Relaxed crystal structures

KTh2V3O12 (C2/c), relaxed in r2SCAN:
{"group": "C2/c", "cell": {"a": 18.541, "b": 7.121, "c": 8.119, "beta": 101.02}, "sites": [["K", "4e", 0, 0.1178, 0.25], ["Th", "8f", 0.1537, 0.4074, 0.0355], ["V", "4e", 0, 0.6095, 0.25], ["V", "8f", 0.1894, 0.0821, 0.6843], ["O", "8f", 0.0313, 0.2636, 0.9252], ["O", "8f", 0.076, 0.4725, 0.2454], ["O", "8f", 0.1391, 0.1167, 0.1662], ["O", "8f", 0.1498, 0.2621, 0.5628], ["O", "8f", 0.2039, 0.1498, 0.8906], ["O", "8f", 0.2195, 0.4624, 0.324]]}

K2ThO3 (C2/c), relaxed in r2SCAN:
{"group": "C2/c", "cell": {"a": 6.408, "b": 11.124, "c": 12.71, "beta": 99.91}, "sites": [["K", "8f", 0.2348, 0.0782, -0.0003], ["K", "4d", 0.25, 0.25, 0.5], ["K", "4e", 0, 0.0857, 0.25], ["Th", "4e", 0, 0.4188, 0.25], ["Th", "4e", 0, 0.7514, 0.25], ["O", "8f", 0.1581, 0.2773, 0.1516], ["O", "8f", 0.0825, 0.5853, 0.1512], ["O", "8f", 0.157, 0.8942, 0.151]]}

K2ThWO6 (Fm-3m), relaxed in r2SCAN:
{"group": "Fm-3m", "cell": {"a": 8.457}, "sites": [["K", "8c", 0.25, 0.25, 0.25], ["Th", "4b", 0.5, 0.5, 0.5], ["W", "4a", 0, 0, 0], ["O", "24e", 0.2277, 0, 0]]}

KThNbO5 (P4/nmm), relaxed in r2SCAN:
{"group": "P4/nmm", "origin": 2, "cell": {"a": 5.68, "c": 8.726}, "sites": [["K", "2b", 0.75, 0.25, 0.5], ["Th", "2a", 0.75, 0.25, 0], ["Nb", "2c", 0.25, 0.25, 0.231], ["O", "8j", 0.479, 0.479, 0.1542], ["O", "2c", 0.25, 0.25, 0.4384]]}

KTh2V3O12 (C2/c), relaxed in r2SCAN:
{"group": "C2/c", "cell": {"a": 7.329, "b": 11.934, "c": 11.565, "beta": 108.27}, "sites": [["K", "4e", 0, 0.8758, 0.25], ["Th", "8f", 0.164, 0.6244, 0.084], ["V", "4e", 0, 0.3784, 0.25], ["V", "8f", 0.1653, 0.1299, 0.0796], ["O", "8f", 0.0559, 0.2234, -0.0316], ["O", "8f", 0.2834, 0.1907, 0.2158], ["O", "8f", 0.3365, 0.0492, 0.0362], ["O", "8f", -0.0186, 0.0601, 0.108], ["O", "8f", 0.1366, 0.3034, 0.3795], ["O", "8f", 0.1519, 0.461, 0.2059]]}

KTh2Nb3O12 (C2/c), relaxed in r2SCAN:
{"group": "C2/c", "cell": {"a": 7.407, "b": 11.558, "c": 12.053, "beta": 104.34}, "sites": [["K", "4e", 0, 0.8821, 0.25], ["Th", "8f", 0.1703, 0.6225, 0.0871], ["Nb", "4e", 0, 0.3601, 0.25], ["Nb", "8f", 0.1696, 0.1438, 0.0761], ["O", "8f", 0.0749, 0.2339, -0.0562], ["O", "8f", 0.2364, 0.2092, 0.2241], ["O", "8f", 0.3506, 0.0419, 0.0465], ["O", "8f", -0.0299, 0.0576, 0.0957], ["O", "8f", 0.1241, 0.2955, 0.3988], ["O", "8f", 0.1633, 0.4626, 0.2124]]}

KTh2V3O12 (Fddd), relaxed in r2SCAN:
{"group": "Fddd", "origin": 1, "cell": {"a": 31.779, "b": 10.386, "c": 6.536}, "sites": [["K", "8a", 0, 0, 0], ["Th", "16e", 0.3304, 0, 0], ["V", "8b", 0, 0, 0.5], ["V", "16e", 0.3385, 0, 0.5], ["O", "32h", 0.0313, 0.0954, 0.6506], ["O", "32h", 0.3666, 0.0928, 0.6753], ["O", "32h", 0.3094, -0.0841, 0.6683]]}

KTh2Nb3O12 (Cmc21), relaxed in r2SCAN:
{"group": "Cmc2_1", "cell": {"a": 11.768, "b": 14.678, "c": 5.665}, "sites": [["K", "4a", 0.5, 0.3532, 0.47], ["Th", "8b", 0.166, 0.3211, 0.428], ["Nb", "4a", 0, 0.4125, -0.0213], ["Nb", "8b", 0.3334, 0.4165, -0.0069], ["O", "4a", 0, 0.3441, 0.6987], ["O", "8b", 0.3197, 0.3358, 0.7372], ["O", "4a", 0, 0.2993, 0.2271], ["O", "8b", 0.3291, 0.2995, 0.19], ["O", "4a", 0, 0.4719, 0.3451], ["O", "8b", 0.3116, 0.4699, 0.3374], ["O", "4a", 0.5, 0.4245, 0.0093], ["O", "8b", 0.1614, 0.4036, 0.0462]]}

K2ThV2O8 (R-3m), relaxed in r2SCAN:
{"group": "R-3m", "cell": {"a": 5.711, "c": 20.617}, "sites": [["Th", "3a", 0, 0, 0], ["K", "6c", 0, 0, 0.1921], ["V", "6c", 0, 0, 0.3937], ["O", "6c", 0, 0, 0.3139], ["O", "18h", -0.1677, 0.1677, 0.4173]]}

K2ThV2O8 (R-3m), relaxed in PBEsol:
{"group": "R-3m", "cell": {"a": 5.688, "c": 20.529}, "sites": [["Th", "3a", 0, 0, 0], ["K", "6c", 0, 0, 0.1919], ["V", "6c", 0, 0, 0.3932], ["O", "6c", 0, 0, 0.313], ["O", "18h", -0.1683, 0.1683, 0.417]]}

KTh2V3O12 (I41/a), relaxed in r2SCAN:
{"group": "I4_1/a", "origin": 2, "cell": {"a": 5.198, "c": 35.52}, "sites": [["K", "4b", 0, 0.25, 0.625], ["Th", "8e", 0, 0.25, 0.2945], ["V", "4a", 0, 0.25, 0.125], ["V", "8e", 0, 0.25, 0.4636], ["O", "16f", 0.1046, 0.0057, 0.0964], ["O", "16f", 0.1318, 0.0129, 0.4378], ["O", "16f", 0.258, 0.4025, 0.4872]]}
